Relaxed surfaces of Fe8Ga (I4/mmm)

Miller indices refer to the conventional cell with roughly a = 8.6 Å, c = 2.9 Å. A slab's termination, or an adsorbate's site, needn't be the most stable one. Unless it was free, the lattice is the bulk crystal's, which may come from another functional.

A (110) slab (16 Fe and 2 Ga atoms, net moment 39.7 μB), relaxed in RPBE with the first 9 atoms held:
18
Lattice="2.934 0 0 1.467 6.1283 0 0 0 24.348" pbc="T T F"
Fe 0 0 5.842
Fe 1.467 2.057 5.861
Fe 2.934 4.072 5.861
Fe 1.467 0 7.786
Fe 2.934 2.043 7.858
Fe 1.467 4.086 7.858
Ga 0 0 9.9
Fe 1.467 2.093 9.9
Fe 2.934 4.036 9.9
Fe 2.934 2.051 11.947
Fe 1.467 4.077 11.947
Fe 1.467 0 11.985
Fe 0 0 13.908
Fe 1.467 2.043 13.991
Fe 2.934 4.085 13.991
Fe 2.934 2.103 16.005
Fe 1.467 4.025 16.005
Ga 1.467 0 16.053

A (110) slab with O added as an adsorbate (48 Fe, 6 Ga and 1 O atoms, net moment 118.2 μB), relaxed in RPBE with the first 27 atoms held:
55
Lattice="4.401 6.1283 0 -4.401 6.1283 0 0 0 24.348" pbc="T T F"
Fe 0 2.103 5.841
Fe -1.467 4.025 5.841
Fe 1.467 4.025 5.841
Ga -2.934 6.128 5.789
Ga 0 6.128 5.789
Ga 2.934 6.128 5.789
Fe -1.467 8.232 5.841
Fe 1.467 8.232 5.841
Fe 0 10.153 5.841
Fe 0 0 7.934
Fe -1.467 2.043 7.855
Fe 1.467 2.043 7.855
Fe -2.934 4.085 7.855
Fe 0 4.085 7.855
Fe 2.934 4.085 7.855
Fe -1.467 6.128 7.934
Fe 1.467 6.128 7.934
Fe 0 8.172 7.855
Fe 0 2.049 9.9
Fe -1.467 4.08 9.9
Fe 1.467 4.08 9.9
Fe -2.934 6.128 9.856
Fe 0 6.128 9.856
Fe 2.934 6.128 9.856
Fe -1.467 8.177 9.9
Fe 1.467 8.177 9.9
Fe 0 10.208 9.9
Fe -1.467 2.082 11.932
Fe 1.469 2.082 11.936
Fe 0.003 4.036 11.936
Fe -0.002 8.211 11.936
Fe -1.467 10.158 11.941
Fe 1.464 10.165 11.936
Ga -4.397 6.122 11.952
Ga -1.467 6.122 11.961
Ga 1.463 6.122 11.952
Fe -0.001 2.019 13.974
Fe -1.467 4.074 13.964
Fe 1.473 4.065 13.988
Fe 2.934 6.108 14.037
Fe 1.468 8.148 13.974
Fe -1.467 8.153 13.986
Fe -0.006 10.194 13.988
Fe -2.949 6.116 14.081
Fe 0.015 6.116 14.081
Fe -1.467 2.061 15.962
Fe -0.015 4.042 15.962
Fe -1.467 6.106 16.01
Fe -2.936 8.135 15.978
Fe 0.002 8.135 15.978
Fe -1.467 10.115 16.041
Fe 1.482 10.17 15.962
Fe 1.484 6.085 16.078
Fe -0.017 12.213 16.078
O 2.934 5.517 17.16

A (110) slab with O added as an adsorbate (48 Fe, 6 Ga and 1 O atoms, net moment 118.5 μB), relaxed in RPBE with the first 27 atoms held:
55
Lattice="4.401 6.1283 0 -4.401 6.1283 0 0 0 24.348" pbc="T T F"
Fe 0 2.103 5.841
Fe -1.467 4.025 5.841
Fe 1.467 4.025 5.841
Ga -2.934 6.128 5.789
Ga 0 6.128 5.789
Ga 2.934 6.128 5.789
Fe -1.467 8.232 5.841
Fe 1.467 8.232 5.841
Fe 0 10.153 5.841
Fe 0 0 7.934
Fe -1.467 2.043 7.855
Fe 1.467 2.043 7.855
Fe -2.934 4.085 7.855
Fe 0 4.085 7.855
Fe 2.934 4.085 7.855
Fe -1.467 6.128 7.934
Fe 1.467 6.128 7.934
Fe 0 8.172 7.855
Fe 0 2.049 9.9
Fe -1.467 4.08 9.9
Fe 1.467 4.08 9.9
Fe -2.934 6.128 9.856
Fe 0 6.128 9.856
Fe 2.934 6.128 9.856
Fe -1.467 8.177 9.9
Fe 1.467 8.177 9.9
Fe 0 10.208 9.9
Fe -1.467 2.087 11.947
Fe 1.464 2.093 11.941
Fe 0.003 4.035 11.941
Ga -4.394 6.128 11.947
Ga -1.467 6.128 11.94
Ga 1.46 6.128 11.947
Fe 0.003 8.222 11.941
Fe -1.467 10.17 11.947
Fe 1.464 10.163 11.941
Fe 0.004 2.03 14
Fe -1.467 4.067 13.984
Fe 1.463 4.099 14
Fe 2.934 6.128 14.02
Fe -1.467 8.19 13.984
Fe 1.463 8.158 14
Fe 0.004 10.227 14
Fe -2.923 6.128 14.051
Fe -0.011 6.128 14.051
Fe -2.893 4.044 15.984
Fe -0.041 4.044 15.984
Fe 2.934 4.158 16.045
Fe -1.467 6.128 16.003
Fe 2.934 8.099 16.045
Fe -2.893 8.213 15.984
Fe -0.041 8.213 15.984
Fe -4.289 6.128 16.052
Fe 1.355 6.128 16.052
O 2.934 6.128 17.067

A (110) slab (48 Fe and 6 Ga atoms, net moment 118.8 μB), relaxed in RPBE with the first 27 atoms held:
54
Lattice="4.401 6.1283 0 -4.401 6.1283 0 0 0 24.348" pbc="T T F"
Fe 0 2.103 5.841
Fe -1.467 4.025 5.841
Fe 1.467 4.025 5.841
Ga -2.934 6.128 5.789
Ga 0 6.128 5.789
Ga 2.934 6.128 5.789
Fe -1.467 8.232 5.841
Fe 1.467 8.232 5.841
Fe 0 10.153 5.841
Fe 0 0 7.934
Fe -1.467 2.043 7.855
Fe 1.467 2.043 7.855
Fe -2.934 4.085 7.855
Fe 0 4.085 7.855
Fe 2.934 4.085 7.855
Fe -1.467 6.128 7.934
Fe 1.467 6.128 7.934
Fe 0 8.172 7.855
Fe 0 2.049 9.9
Fe -1.467 4.08 9.9
Fe 1.467 4.08 9.9
Fe -2.934 6.128 9.856
Fe 0 6.128 9.856
Fe 2.934 6.128 9.856
Fe -1.467 8.177 9.9
Fe 1.467 8.177 9.9
Fe 0 10.208 9.9
Fe -1.467 2.078 11.936
Fe 1.467 2.078 11.936
Fe 0 4.03 11.939
Fe 0 8.206 11.936
Fe -1.467 10.158 11.939
Fe 1.467 10.159 11.939
Ga -1.467 6.118 11.953
Ga 1.467 6.118 11.954
Ga 0 12.246 11.954
Fe 0 2.023 13.982
Fe -1.467 4.066 13.985
Fe 1.468 4.065 13.985
Fe -1.467 8.15 13.983
Fe 1.467 8.152 13.982
Fe -0.001 10.193 13.985
Fe -2.935 6.107 14.064
Fe 0.001 6.107 14.064
Fe 2.934 6.108 14.065
Fe 0 4.046 15.986
Fe -1.467 6.105 16.008
Fe 1.47 6.104 16.009
Fe -2.936 8.162 15.985
Fe 0.002 8.162 15.985
Fe 2.934 8.163 15.985
Fe -1.467 10.171 15.986
Fe 1.467 10.175 15.986
Fe -0.003 12.232 16.009

A (210) slab (48 Fe and 6 Ga atoms, net moment 129.9 μB), relaxed in r2SCAN with the first 21 atoms held:
54
Lattice="2.9681 0 0 0 19.0477 0 0 0 26.7947" pbc="T T F"
Fe 1.484 1.938 11.493
Fe 1.484 8.257 11.505
Fe 1.484 14.605 11.501
Ga 0 0 12.138
Fe 0 12.688 12.106
Fe 0 6.36 12.171
Fe 1.484 4.443 12.776
Fe 1.484 10.791 12.772
Fe 1.484 17.11 12.784
Fe 0 2.542 13.41
Fe 0 8.89 13.406
Fe 0 15.271 13.397
Fe 1.484 6.973 14.01
Ga 1.484 13.333 14.043
Fe 1.484 0.646 14.076
Fe 0 5.077 14.677
Fe 0 11.396 14.689
Fe 0 17.777 14.681
Fe 1.484 3.176 15.31
Fe 1.484 9.557 15.302
Fe 1.484 15.876 15.314
Fe 0 15.298 7.242
Fe 1.484 13.423 7.732
Ga 0 11.44 8.318
Fe 0 17.854 8.412
Fe 1.484 9.49 8.975
Fe 1.484 15.906 9.01
Fe 1.484 3.197 9.078
Fe 0 1.298 9.581
Fe 0 7.708 9.583
Fe 0 13.964 9.613
Ga 1.484 5.732 10.152
Fe 1.484 18.414 10.176
Fe 1.484 12.076 10.3
Fe 0 3.815 10.859
Fe 0 10.162 10.855
Fe 0 16.521 10.904
Fe 0 1.22 15.933
Ga 0 7.623 15.931
Fe 0 13.989 16
Fe 1.484 5.684 16.616
Fe 1.484 12.067 16.568
Fe 1.484 18.401 16.588
Fe 0 3.816 17.24
Fe 0 10.156 17.192
Fe 0 16.496 17.174
Ga 1.484 1.89 17.799
Fe 1.484 14.587 17.82
Fe 1.484 8.254 17.885
Fe 0 12.675 18.437
Fe 0 6.334 18.507
Fe 1.484 4.427 19.02
Fe 1.484 10.792 19.051
Fe 0 8.855 19.605

A (001) slab (64 Fe and 8 Ga atoms, net moment 174.4 μB), relaxed in r2SCAN:
72
Lattice="8.5184 0 0 0 8.5184 0 0 0 24.5283" pbc="T T F"
Ga 0 0 6.917
Fe 2.819 0 7.149
Fe 5.699 0 7.149
Fe 2.721 2.721 7.146
Fe 5.797 2.721 7.146
Fe 0 2.819 7.149
Fe 0 5.699 7.149
Fe 2.721 5.797 7.146
Fe 5.797 5.797 7.146
Fe 1.412 1.412 8.533
Fe 7.106 1.412 8.533
Ga 4.259 4.259 8.458
Fe 1.412 7.106 8.533
Fe 7.106 7.106 8.533
Fe 4.259 1.433 8.562
Fe 1.433 4.259 8.562
Fe 7.086 4.259 8.562
Fe 4.259 7.086 8.562
Ga 0 0 10.04
Fe 2.84 0 10.05
Fe 5.678 0 10.05
Fe 0 2.84 10.05
Fe 2.83 2.83 10.046
Fe 5.688 2.83 10.046
Fe 0 5.678 10.05
Fe 2.83 5.688 10.046
Fe 5.688 5.688 10.046
Fe 1.445 1.445 11.506
Fe 4.259 1.42 11.533
Fe 7.073 1.445 11.506
Fe 1.42 4.259 11.533
Fe 7.098 4.259 11.533
Fe 1.445 7.073 11.506
Fe 4.259 7.098 11.533
Fe 7.073 7.073 11.506
Ga 4.259 4.259 11.55
Ga 0 0 12.978
Fe 2.839 0 12.996
Fe 5.68 0 12.996
Fe 0 2.839 12.996
Fe 2.814 2.814 13.022
Fe 5.704 2.814 13.022
Fe 0 5.68 12.996
Fe 2.814 5.704 13.022
Fe 5.704 5.704 13.022
Fe 1.429 1.429 14.482
Fe 4.259 1.419 14.479
Fe 7.09 1.429 14.482
Fe 1.419 4.259 14.479
Ga 4.259 4.259 14.489
Fe 7.099 4.259 14.479
Fe 1.429 7.09 14.482
Fe 4.259 7.099 14.479
Fe 7.09 7.09 14.482
Fe 2.826 0 15.967
Fe 5.692 0 15.967
Fe 0 2.826 15.967
Fe 2.847 2.847 15.995
Fe 5.672 2.847 15.995
Fe 0 5.692 15.967
Fe 2.847 5.672 15.995
Fe 5.672 5.672 15.995
Ga 0 0 16.07
Fe 4.259 1.44 17.38
Fe 1.538 1.538 17.382
Fe 6.981 1.538 17.382
Fe 1.44 4.259 17.38
Fe 7.079 4.259 17.38
Fe 1.538 6.981 17.382
Fe 6.981 6.981 17.382
Fe 4.259 7.079 17.38
Ga 4.259 4.259 17.612
